Relaxed crystal structures

Mg5MnO6 (C2/m), relaxed in r2SCAN+U:
{"group": "C2/m", "cell": {"a": 5.209, "b": 9.019, "c": 5.207, "beta": 109.53}, "sites": [["Mn", "2b", 0, 0.5, 0], ["Mg", "4g", 0, 0.167, 0], ["Mg", "2c", 0, 0, 0.5], ["Mg", "4h", 0, 0.3334, 0.5], ["O", "4i", 0.2433, 0, 0.2576], ["O", "8j", 0.256, 0.3288, 0.2536]]}

MnIn(PO4)2 (C2/m), relaxed in r2SCAN+U:
{"group": "C2/m", "cell": {"a": 7.831, "b": 5.3, "c": 6.634, "beta": 91.85}, "sites": [["Mn", "2a", 0, 0, 0], ["In", "2c", 0, 0, 0.5], ["P", "4i", 0.3509, 0, 0.2457], ["O", "4i", 0.2337, 0, 0.0572], ["O", "4i", 0.2599, 0, 0.4438], ["O", "8j", 0.0345, 0.2599, 0.7607]]}

MnIn(PO4)2 (P-1), relaxed in r2SCAN+U:
{"group": "P-1", "cell": {"a": 4.796, "b": 4.679, "c": 6.646, "alpha": 90.02, "beta": 92.89, "gamma": 68.07}, "sites": [["Mn", "1a", 0, 0, 0], ["In", "1b", 0, 0, 0.5], ["P", "2i", 0.3468, 0.3538, 0.2457], ["O", "2i", 0.2344, 0.2341, 0.0577], ["O", "2i", 0.2562, 0.2623, 0.4434], ["O", "2i", 0.7907, 0.2835, 0.7666], ["O", "2i", 0.3062, 0.7586, 0.7536]]}

MnGa(PO4)2 (P-1), relaxed in r2SCAN+U:
{"group": "P-1", "cell": {"a": 4.692, "b": 4.61, "c": 6.346, "alpha": 89.56, "beta": 92.46, "gamma": 68.31}, "sites": [["Mn", "1a", 0, 0, 0], ["Ga", "1b", 0, 0, 0.5], ["P", "2i", 0.3441, 0.35, 0.2589], ["O", "2i", 0.2406, 0.2383, 0.0542], ["O", "2i", 0.2374, 0.2417, 0.4551], ["O", "2i", 0.7938, 0.282, 0.7487], ["O", "2i", 0.3012, 0.7615, 0.7329]]}

MnMoO4 (Cmcm), relaxed in r2SCAN+U:
{"group": "Cmcm", "cell": {"a": 5.852, "b": 8.766, "c": 6.599}, "sites": [["Mn", "4a", 0, 0, 0], ["Mo", "4c", 0, 0.3559, 0.25], ["O", "8f", 0, 0.2392, 0.0362], ["O", "8g", 0.2534, 0.4733, 0.25]]}

MgMnMo2O8 (C2/m), relaxed in r2SCAN+U:
{"group": "C2/m", "cell": {"a": 8.7, "b": 5.789, "c": 6.479, "beta": 90.3}, "sites": [["Mn", "2a", 0, 0, 0], ["Mg", "2c", 0, 0, 0.5], ["Mo", "4i", 0.3559, 0, 0.2548], ["O", "4i", 0.243, 0, 0.032], ["O", "4i", 0.2338, 0, 0.4657], ["O", "8j", 0.4745, 0.2559, 0.2588]]}

MnMoO4 (C2/m), relaxed in r2SCAN+U:
{"group": "C2/m", "cell": {"a": 9.965, "b": 9.102, "c": 7.742, "beta": 113.66}, "sites": [["Mn", "4g", 0.5, 0.2012, 0], ["Mn", "4i", 0.7989, 0.5, 0.6522], ["Mo", "4h", 0.5, 0.211, 0.5], ["Mo", "4i", 0.7885, 0.5, 0.1434], ["O", "8j", 0.4952, 0.1488, 0.2642], ["O", "4i", 0.8497, 0.5, 0.9451], ["O", "8j", 0.6718, 0.3494, 0.0884], ["O", "4i", 0.3525, 0, 0.4142], ["O", "8j", 0.6504, 0.3276, 0.5723]]}
